Relaxed structures: P-3m1 MgBr2(0001) on R-3m LiRhO2(0001)

7 cells of MgBr2(0001) on 12 of LiRhO2(0001), with [1-540] along [1-100]; the film is strained by +3.9% and +3.9% in the plane and −2.5% along its normal. The learned potential PET-MAD placed the film on the substrate, for up to three pairs of terminations. DFT then relaxed up to 6 Å on each side of the interface, with the rest of the substrate held and the rest of the film rigid, and the same atoms of each slab alone.

The interface (42 Br, 48 Li, 21 Mg, 96 O and 48 Rh atoms), relaxed in r2SCAN+rVV10:
255
Lattice="9.1029 5.2556 0 0 10.5112 0 0 0 50.4" pbc="T T F"
Li 0 3.55 7.547
Li 3.034 3.55 7.547
Li 6.069 3.55 7.547
Li 0 8.806 7.547
Li 3.034 8.806 7.547
Li 6.069 8.806 7.547
O 1.516 2.678 8.32
O 4.55 2.678 8.32
O 1.516 7.934 8.32
O 4.55 7.934 8.32
O 7.585 7.934 8.32
O 7.585 13.189 8.32
O 3.033 5.221 8.39
O 6.067 5.221 8.39
O 3.033 10.477 8.39
O 6.067 10.477 8.39
O 9.102 10.477 8.39
O 9.102 15.733 8.39
Rh 3.033 7.002 9.41
Rh 6.067 7.002 9.41
Rh 9.101 7.002 9.41
Rh 3.033 12.257 9.41
Rh 6.067 12.257 9.41
Rh 9.101 12.257 9.41
Rh 1.516 4.392 9.481
Rh 4.55 4.392 9.481
Rh 7.584 4.392 9.481
Rh 1.516 9.648 9.481
Rh 4.55 9.648 9.481
Rh 7.584 9.648 9.481
O 1.514 0.913 10.514
O 3.033 3.472 10.546
O 1.514 6.169 10.514
O 4.549 6.169 10.514
O 7.583 6.169 10.514
O 3.033 8.728 10.546
O 6.067 8.728 10.546
O 9.102 8.728 10.546
O 4.549 11.424 10.514
O 7.583 11.424 10.514
O 6.067 13.984 10.546
O 9.102 13.984 10.546
Li 1.521 2.633 11.759
Li 4.555 2.633 11.759
Li 0.005 5.253 11.776
Li 3.039 5.253 11.776
Li 6.074 5.253 11.776
Li 1.521 7.888 11.759
Li 4.555 7.888 11.759
Li 7.589 7.888 11.759
Li 0.005 10.509 11.776
Li 3.039 10.509 11.776
Li 6.074 10.509 11.776
Li 7.589 13.144 11.759
O 0 1.752 12.994
O 3.034 1.752 12.994
O 1.517 4.38 12.994
O 4.551 4.38 12.994
O 7.586 4.38 12.994
O 0 7.008 12.994
O 3.034 7.008 12.994
O 6.069 7.008 12.994
O 1.517 9.635 12.994
O 4.551 9.635 12.994
O 7.586 9.635 12.994
O 6.069 12.263 12.994
Rh 1.517 0.876 14.079
Rh 0 3.504 14.079
Rh 3.034 3.504 14.079
Rh 6.069 3.504 14.079
Rh 1.517 6.131 14.079
Rh 4.551 6.131 14.079
Rh 7.586 6.132 14.079
Rh 0 8.759 14.079
Rh 3.034 8.759 14.079
Rh 6.069 8.759 14.079
Rh 4.551 11.387 14.079
Rh 7.586 11.387 14.079
O 0 0 15.164
O 1.517 2.628 15.164
O 4.551 2.628 15.164
O 0 5.256 15.164
O 3.034 5.256 15.164
O 6.069 5.256 15.164
O 1.517 7.883 15.164
O 4.551 7.883 15.164
O 7.586 7.883 15.164
O 3.034 10.511 15.164
O 6.069 10.511 15.164
O 7.586 13.139 15.164
Li 0 1.752 16.408
Li 3.034 1.752 16.408
Li 1.517 4.38 16.408
Li 4.551 4.38 16.408
Li 7.586 4.38 16.408
Li 0 7.008 16.408
Li 3.034 7.008 16.408
Li 6.069 7.008 16.408
Li 1.517 9.635 16.408
Li 4.551 9.635 16.408
Li 7.586 9.635 16.408
Li 6.069 12.263 16.408
O 1.517 0.876 17.652
O 0 3.504 17.652
O 3.034 3.504 17.652
O 6.069 3.504 17.652
O 1.517 6.131 17.652
O 4.551 6.131 17.652
O 7.586 6.132 17.652
O 0 8.759 17.652
O 3.034 8.759 17.652
O 6.069 8.759 17.652
O 4.551 11.387 17.652
O 7.586 11.387 17.652
Rh 0 0 18.737
Rh 1.517 2.628 18.737
Rh 4.551 2.628 18.737
Rh 0 5.256 18.737
Rh 3.034 5.256 18.737
Rh 6.069 5.256 18.737
Rh 1.517 7.883 18.737
Rh 4.551 7.883 18.737
Rh 7.586 7.883 18.737
Rh 3.034 10.511 18.737
Rh 6.069 10.511 18.737
Rh 7.586 13.139 18.737
O 0 1.752 19.822
O 3.034 1.752 19.822
O 1.517 4.38 19.822
O 4.551 4.38 19.822
O 7.586 4.38 19.822
O 0 7.008 19.822
O 3.034 7.008 19.822
O 6.069 7.008 19.822
O 1.517 9.635 19.822
O 4.551 9.635 19.822
O 7.586 9.635 19.822
O 6.069 12.263 19.822
Li 1.513 0.89 21.061
Li 3.034 3.494 21.08
Li 1.515 6.139 21.055
Li 4.543 6.134 21.06
Li 7.575 6.141 21.063
Li 6.06 8.749 21.088
Li 9.095 8.749 21.08
Li 3.029 8.756 21.088
Li 4.553 11.394 21.062
Li 7.588 11.392 21.059
Li 6.07 14.006 21.085
Li 9.101 14.013 21.086
O 1.519 2.639 22.295
O 4.552 2.65 22.305
O 3.04 5.233 22.318
O 6.077 5.231 22.336
O 1.516 7.912 22.307
O 4.556 7.912 22.318
O 7.584 7.9 22.308
O 0.002 10.473 22.341
O 3.036 10.474 22.347
O 6.06 10.479 22.343
O 9.091 10.481 22.319
O 7.577 13.166 22.309
Rh 0.003 1.736 23.377
Rh 1.516 4.386 23.405
Rh 4.551 4.391 23.421
Rh 7.585 4.388 23.436
Rh 3.033 6.995 23.376
Rh 6.07 6.995 23.387
Rh 1.517 9.64 23.439
Rh 4.55 9.642 23.446
Rh 7.585 9.641 23.427
Rh 3.035 12.25 23.378
Rh 9.099 12.248 23.369
Rh 6.065 12.251 23.383
O 1.512 6.151 24.427
O 7.587 11.411 24.444
O 1.52 0.909 24.457
O 0.011 3.459 24.495
O 3.031 3.469 24.489
O 4.545 6.161 24.451
O 7.591 6.163 24.46
O 3.03 8.704 24.531
O 6.073 8.71 24.531
O 4.549 11.422 24.464
O 6.06 13.973 24.518
O 9.101 13.958 24.522
Li 1.528 2.61 25.301
Li 1.511 7.833 25.305
Li 4.551 7.853 25.322
Li 7.599 7.86 25.308
Li 4.541 13.12 25.311
Li 7.579 13.103 25.292
Br 5.739 5.813 27.745
Br 3.135 2.774 27.805
Br 1.831 6.565 27.78
Br 8.329 8.793 27.817
Br 4.431 9.552 27.78
Br 0.529 10.316 27.757
Br 7.028 12.551 27.82
Mg 7.481 4.336 29.206
Mg 3.604 5.075 29.207
Mg 6.139 8.039 29.243
Mg 2.254 8.822 29.217
Mg 0.937 2.001 29.267
Mg 8.785 11.064 29.251
Mg 4.857 11.776 29.271
Br 5.301 3.555 30.664
Br 1.415 4.297 30.657
Br 7.886 6.546 30.707
Br 3.989 7.301 30.688
Br 0.096 8.063 30.68
Br 6.606 10.303 30.691
Br 2.695 11.048 30.704
Br 3.134 2.794 33.904
Br 5.735 5.797 33.904
Br 1.833 6.548 33.904
Br 8.335 8.8 33.904
Br 4.434 9.551 33.904
Br 0.533 10.302 33.904
Br 7.035 12.554 33.904
Mg 0.969 2.044 35.348
Mg 3.57 5.047 35.348
Mg 6.17 8.05 35.348
Mg 2.269 8.801 35.348
Mg 8.771 11.053 35.348
Mg 4.87 11.804 35.348
Mg 7.471 14.807 35.348
Br 5.304 3.545 36.792
Br 1.403 4.295 36.792
Br 7.905 6.548 36.792
Br 4.004 7.299 36.792
Br 0.102 8.05 36.792
Br 6.605 10.302 36.792
Br 2.703 11.053 36.792
Br 3.128 2.795 39.998
Br 5.729 5.798 39.998
Br 1.828 6.549 39.998
Br 8.33 8.801 39.998
Br 4.429 9.552 39.998
Br 0.528 10.303 39.998
Br 7.03 12.555 39.998
Mg 0.961 2.046 41.441
Mg 3.561 5.049 41.441
Mg 6.162 8.052 41.441
Mg 2.261 8.803 41.441
Mg 8.763 11.055 41.441
Mg 4.862 11.806 41.441
Mg 7.463 14.809 41.441
Br 5.297 3.546 42.891
Br 1.396 4.296 42.891
Br 7.898 6.549 42.891
Br 3.997 7.3 42.891
Br 0.096 8.05 42.891
Br 6.598 10.303 42.891
Br 2.697 11.054 42.891

The strained slab of P-3m1 MgBr2(0001) alone (42 Br and 21 Mg atoms), relaxed in r2SCAN+rVV10:
63
Lattice="9.1029 5.2556 0 0 10.5112 0 0 0 28.8" pbc="T T F"
Br 3.138 2.798 6.846
Br 5.739 5.801 6.846
Br 1.838 6.552 6.846
Br 8.34 8.804 6.846
Br 4.439 9.555 6.846
Br 0.537 10.306 6.846
Br 7.04 12.558 6.846
Mg 0.97 2.049 8.298
Mg 3.571 5.052 8.298
Mg 6.171 8.055 8.298
Mg 2.27 8.806 8.298
Mg 8.772 11.059 8.298
Mg 4.871 11.809 8.298
Mg 7.472 14.812 8.298
Br 5.306 3.549 9.741
Br 1.405 4.3 9.741
Br 7.907 6.552 9.741
Br 4.005 7.303 9.741
Br 0.104 8.054 9.741
Br 6.606 10.306 9.741
Br 2.705 11.057 9.741
Br 3.142 2.798 12.967
Br 5.743 5.801 12.967
Br 1.841 6.552 12.967
Br 8.344 8.804 12.967
Br 4.442 9.555 12.967
Br 0.541 10.306 12.967
Br 7.043 12.558 12.967
Mg 0.977 2.048 14.41
Mg 3.578 5.051 14.41
Mg 6.179 8.054 14.41
Mg 2.277 8.805 14.41
Mg 8.78 11.057 14.41
Mg 4.878 11.808 14.41
Mg 7.479 14.811 14.41
Br 5.312 3.549 15.855
Br 1.411 4.299 15.855
Br 7.913 6.552 15.855
Br 4.012 7.303 15.855
Br 0.111 8.053 15.855
Br 6.613 10.306 15.855
Br 2.711 11.057 15.855
Br 3.137 2.799 19.061
Br 5.737 5.802 19.061
Br 1.836 6.553 19.061
Br 8.338 8.805 19.061
Br 4.437 9.556 19.061
Br 0.536 10.306 19.061
Br 7.038 12.559 19.061
Mg 0.969 2.05 20.503
Mg 3.569 5.053 20.503
Mg 6.17 8.056 20.503
Mg 2.269 8.807 20.503
Mg 8.771 11.059 20.503
Mg 4.87 11.81 20.503
Mg 7.471 14.813 20.503
Br 5.305 3.55 21.953
Br 1.404 4.3 21.953
Br 7.906 6.553 21.953
Br 4.005 7.303 21.953
Br 0.104 8.054 21.953
Br 6.606 10.307 21.953
Br 2.705 11.057 21.953
